Relaxed structures from a DFT study of these cases:
- Ag in place of one Si atom in the top plane of the Si-terminated IrSi(011) surface; axes b < a < c
- Ag in place of one Si atom 1.5 Å below the Si-terminated IrSi(011) surface; axes b < a < c
- Ag in place of one Si atom 2.7 Å below the Si-terminated IrSi(011) surface; axes b < a < c
- Ag in place of one Si atom 4.5 Å below the Si-terminated IrSi(011) surface; axes b < a < c

They can include metastable forms, forms that only their symmetry keeps from distorting, and reference structures, such as a clean host or a free molecule. Many lattices were held, and may come from another functional. Learned potentials proposed many of the starting structures, and made any amorphous part.

A slab (1 Ag, 32 Ir and 31 Si atoms), relaxed in rev-vdW-DF2 with the first 20 atoms held:
64
Lattice="9.0045 0 0 -2.1388 8.7468 0 0 0 24.1" pbc="T T F"
Si 1.628 0.965 5.5
Si 7.384 2.563 5.5
Si 5.061 5.339 5.5
Si 1.812 6.936 5.5
Ir 3.87 0.513 6.288
Ir 8.356 0.492 6.288
Ir 2.784 4.865 6.288
Ir 7.303 4.887 6.288
Ir 0.675 2.987 6.55
Ir 5.194 3.008 6.55
Ir -0.377 7.381 6.55
Ir 4.108 7.36 6.55
Si 6.166 0.937 7.338
Si 2.918 2.535 7.338
Si 0.594 5.311 7.338
Si 6.351 6.908 7.338
Si 2.835 0.018 8.418
Si 8.591 1.615 8.418
Si 6.268 4.391 8.418
Si 3.02 5.989 8.418
Ir -0.475 3.929 9.242
Ir 4 3.911 9.24
Ir -1.574 8.288 9.247
Ir 2.961 8.303 9.233
Ir 6.416 2.065 9.436
Ir 1.884 2.025 9.47
Ir 0.856 6.432 9.478
Ir 5.32 6.413 9.48
Si 4.151 1.583 10.196
Si 1.79 4.334 10.247
Si -1.414 5.971 10.211
Si 7.366 0 10.266
Si 0.735 0.711 11.348
Si 7.441 3.477 11.338
Si 4.16 5.132 11.325
Si 1.868 7.873 11.342
Ir 5.136 3.031 12.019
Ir -0.424 7.391 12.121
Ir 0.66 3.025 12.185
Ir 4.085 7.43 12.178
Ir 3.039 1.147 12.261
Ir 6.455 5.526 12.253
Ir 1.961 5.561 12.318
Ir 7.551 1.175 12.361
Si 2.955 3.457 13.054
Si 6.398 7.842 13.12
Si 5.261 0.75 13.194
Si -0.328 5.045 13.165
Si 5.466 4.108 14.2
Si 3.022 6.844 14.313
Si -0.078 8.526 14.258
Si -0.333 2.559 14.428
Ir 1.991 2.067 14.828
Ir 0.707 6.394 14.884
Ir 5.388 6.494 14.883
Ir 6.38 1.984 15.056
Ir 3.302 4.55 15.06
Ir 8.841 0.225 15.172
Ir 7.577 4.541 15.201
Ir 4.281 0.145 15.29
Si 4.403 8.434 15.813
Si 4.157 2.513 15.854
Si -1.387 6.875 15.863
Ag 0.973 4.091 16.474

A slab (1 Ag, 32 Ir and 31 Si atoms), relaxed in rev-vdW-DF2 with the first 20 atoms held:
64
Lattice="9.0045 0 0 -2.1388 8.7468 0 0 0 24.1" pbc="T T F"
Si 1.628 0.965 5.5
Si 7.384 2.563 5.5
Si 5.061 5.339 5.5
Si 1.812 6.936 5.5
Ir 3.87 0.513 6.288
Ir 8.356 0.492 6.288
Ir 2.784 4.865 6.288
Ir 7.303 4.887 6.288
Ir 0.675 2.987 6.55
Ir 5.194 3.008 6.55
Ir -0.377 7.381 6.55
Ir 4.108 7.36 6.55
Si 6.166 0.937 7.338
Si 2.918 2.535 7.338
Si 0.594 5.311 7.338
Si 6.351 6.908 7.338
Si 2.835 0.018 8.418
Si 8.591 1.615 8.418
Si 6.268 4.391 8.418
Si 3.02 5.989 8.418
Ir 3.999 3.894 9.221
Ir -1.572 8.278 9.247
Ir -0.487 3.931 9.26
Ir 2.945 8.309 9.251
Ir 5.313 6.396 9.433
Ir 1.878 2.011 9.468
Ir 6.415 2.061 9.47
Ir 0.843 6.427 9.465
Si 4.139 1.603 10.233
Si 1.797 4.323 10.208
Si 5.245 8.718 10.211
Si -1.439 5.984 10.263
Si 7.412 3.474 11.346
Si 4.175 5.068 11.312
Si 1.794 7.855 11.346
Si 0.734 0.666 11.393
Ir 4.066 7.412 12.011
Ir 5.137 3.005 12.136
Ir -0.451 7.328 12.148
Ir 2.99 1.126 12.244
Ir 0.657 3.009 12.15
Ir 7.519 1.139 12.302
Ir 1.964 5.537 12.25
Ir 6.42 5.5 12.321
Si 5.209 0.662 13.091
Si 2.94 3.465 13.111
Si -0.313 5.062 13.093
Si 6.368 7.817 13.152
Si -0.453 2.48 14.248
Si 3.132 6.83 14.18
Si 5.423 4.155 14.293
Ir 0.826 6.368 14.827
Ir 6.285 2.001 14.871
Ir 1.836 2.156 14.875
Ir 5.386 6.456 15.024
Ir 4.295 0.041 15.194
Ir 8.711 0.269 15.179
Ir 7.677 4.54 15.162
Ir 3.24 4.591 15.19
Si -1.319 6.958 15.552
Si 4.101 2.414 15.755
Si 0.93 4.154 15.75
Si 4.36 8.467 15.818
Ag 2.042 0.099 16.672

A slab (1 Ag, 32 Ir and 31 Si atoms), relaxed in rev-vdW-DF2 with the first 20 atoms held:
64
Lattice="9.0045 0 0 -2.1388 8.7468 0 0 0 24.1" pbc="T T F"
Si 1.628 0.965 5.5
Si 7.384 2.563 5.5
Si 5.061 5.339 5.5
Si 1.812 6.936 5.5
Ir 3.87 0.513 6.288
Ir 8.356 0.492 6.288
Ir 2.784 4.865 6.288
Ir 7.303 4.887 6.288
Ir 0.675 2.987 6.55
Ir 5.194 3.008 6.55
Ir -0.377 7.381 6.55
Ir 4.108 7.36 6.55
Si 6.166 0.937 7.338
Si 2.918 2.535 7.338
Si 0.594 5.311 7.338
Si 6.351 6.908 7.338
Si 2.835 0.018 8.418
Si 8.591 1.615 8.418
Si 6.268 4.391 8.418
Si 3.02 5.989 8.418
Ir -0.471 3.933 9.244
Ir -1.575 8.283 9.246
Ir 2.96 8.31 9.236
Ir 3.997 3.93 9.258
Ir 6.425 2.072 9.442
Ir 0.837 6.448 9.39
Ir 1.89 2.048 9.473
Ir 5.311 6.408 9.467
Si 4.177 1.609 10.177
Si 7.553 5.922 10.185
Si 1.805 4.406 10.297
Si 5.222 8.725 10.264
Si 0.744 0.732 11.35
Si 1.881 7.801 11.346
Si 7.444 3.463 11.362
Si 4.195 5.067 11.386
Ir -0.452 7.322 11.855
Ir 0.67 3.041 12.129
Ir 5.171 2.999 12.122
Ir 3.04 1.16 12.165
Ir 4.092 7.392 12.177
Ir 6.494 5.495 12.324
Ir 7.575 1.124 12.352
Ir 2.026 5.502 12.469
Si -0.241 5.105 13.238
Si 6.457 7.814 13.204
Si 5.251 0.664 13.254
Si 2.954 3.343 13.275
Ag 0.24 8.339 14.188
Si -0.108 2.359 14.305
Si 5.688 4.001 14.284
Si 3.308 6.704 14.369
Ir 6.618 1.869 15.036
Ir 5.646 6.328 15.06
Ir 0.013 0.115 15.308
Ir 2.12 2.009 15.289
Ir 3.522 4.441 15.284
Ir 7.912 4.374 15.317
Ir 1.131 6.117 15.278
Ir 2.495 8.697 15.507
Si -1.095 6.763 15.813
Si 4.442 2.347 15.868
Si 4.707 8.317 15.948
Si 1.154 3.933 16.017

A slab (1 Ag, 32 Ir and 31 Si atoms), relaxed in rev-vdW-DF2 with the first 20 atoms held:
64
Lattice="9.0045 0 0 -2.1388 8.7468 0 0 0 24.1" pbc="T T F"
Si 1.628 0.965 5.5
Si 7.384 2.563 5.5
Si 5.061 5.339 5.5
Si 1.812 6.936 5.5
Ir 3.87 0.513 6.288
Ir 8.356 0.492 6.288
Ir 2.784 4.865 6.288
Ir 7.303 4.887 6.288
Ir 0.675 2.987 6.55
Ir 5.194 3.008 6.55
Ir -0.377 7.381 6.55
Ir 4.108 7.36 6.55
Si 6.166 0.937 7.338
Si 2.918 2.535 7.338
Si 0.594 5.311 7.338
Si 6.351 6.908 7.338
Si 2.835 0.018 8.418
Si 8.591 1.615 8.418
Si 6.268 4.391 8.418
Si 3.02 5.989 8.418
Ir -0.483 3.936 9.232
Ir 2.953 8.315 9.232
Ir 4.006 3.908 9.262
Ir -1.569 8.268 9.26
Ir 6.404 2.072 9.425
Ir 5.307 6.406 9.444
Ir 1.892 2.013 9.467
Ir 0.843 6.427 9.481
Si 4.148 1.608 10.239
Si 1.815 4.316 10.234
Si 7.541 5.959 10.268
Si 5.239 8.742 10.256
Si 7.385 3.44 11.311
Si 1.855 7.849 11.313
Si 0.791 0.691 11.36
Si 4.175 5.035 11.394
Ir 0.571 3.057 11.989
Ir 5.222 2.943 12.113
Ir 4.118 7.383 12.098
Ir 1.939 5.649 12.196
Ir -0.456 7.351 12.187
Ir 3.1 1.021 12.309
Ir 7.627 1.072 12.378
Ir 6.472 5.452 12.38
Si -0.244 5.02 13.136
Si 5.348 0.664 13.157
Si 6.375 7.764 13.242
Ag 2.858 3.432 13.386
Si -0.135 2.404 14.283
Si 3.201 6.692 14.291
Si -0.005 8.519 14.332
Si 5.487 4.088 14.355
Ir 0.918 6.291 14.904
Ir 6.493 1.945 14.965
Ir 5.489 6.374 15.144
Ir 4.378 0.088 15.202
Ir 7.815 4.444 15.2
Ir 8.922 0.143 15.31
Ir 1.997 1.96 15.473
Ir 3.381 4.598 15.694
Si -1.237 6.791 15.845
Si 4.469 8.402 15.823
Si 4.317 2.431 15.893
Si 1.054 4.064 15.918

A slab (1 Ag, 32 Ir and 31 Si atoms), relaxed in rev-vdW-DF2 with the first 20 atoms held:
64
Lattice="9.0045 0 0 -2.1388 8.7468 0 0 0 24.1" pbc="T T F"
Si 1.628 0.965 5.5
Si 7.384 2.563 5.5
Si 5.061 5.339 5.5
Si 1.812 6.936 5.5
Ir 3.87 0.513 6.288
Ir 8.356 0.492 6.288
Ir 2.784 4.865 6.288
Ir 7.303 4.887 6.288
Ir 0.675 2.987 6.55
Ir 5.194 3.008 6.55
Ir -0.377 7.381 6.55
Ir 4.108 7.36 6.55
Si 6.166 0.937 7.338
Si 2.918 2.535 7.338
Si 0.594 5.311 7.338
Si 6.351 6.908 7.338
Si 2.835 0.018 8.418
Si 8.591 1.615 8.418
Si 6.268 4.391 8.418
Si 3.02 5.989 8.418
Ir -1.623 8.234 9.056
Ir -0.499 3.939 9.218
Ir 2.915 8.302 9.232
Ir 1.87 2.074 9.335
Ir 4.001 3.926 9.252
Ir 6.406 2.025 9.45
Ir 0.834 6.437 9.456
Ir 5.307 6.4 9.48
Si -1.405 5.98 10.319
Si 5.275 8.722 10.333
Si 4.065 1.536 10.366
Si 1.806 4.354 10.354
Ag 1.163 0.519 11.374
Si 7.692 3.269 11.357
Si 4.431 4.909 11.383
Si 2.168 7.604 11.393
Ir 5.397 2.844 12.171
Ir -0.03 7.004 12.349
Ir 4.402 7.197 12.31
Ir 0.829 2.933 12.44
Ir 6.769 5.282 12.43
Ir 7.795 0.972 12.496
Ir 2.32 5.279 12.521
Ir 3.512 0.812 12.62
Si 6.706 7.604 13.211
Si 3.211 3.168 13.254
Si 5.684 0.548 13.407
Si -0.059 4.865 13.405
Si 5.795 3.817 14.39
Si 3.371 6.601 14.443
Si 0.205 8.256 14.442
Si -0.082 2.211 14.533
Ir 5.696 6.182 15.046
Ir 2.255 1.833 15.117
Ir 1.109 6.105 15.191
Ir 6.706 1.724 15.345
Ir 3.554 4.319 15.3
Ir -2.035 8.676 15.302
Ir 2.431 8.638 15.407
Ir -1.034 4.26 15.481
Si 4.494 2.257 15.978
Si 1.273 3.833 15.973
Si -1.088 6.615 15.962
Si 4.692 8.138 15.997
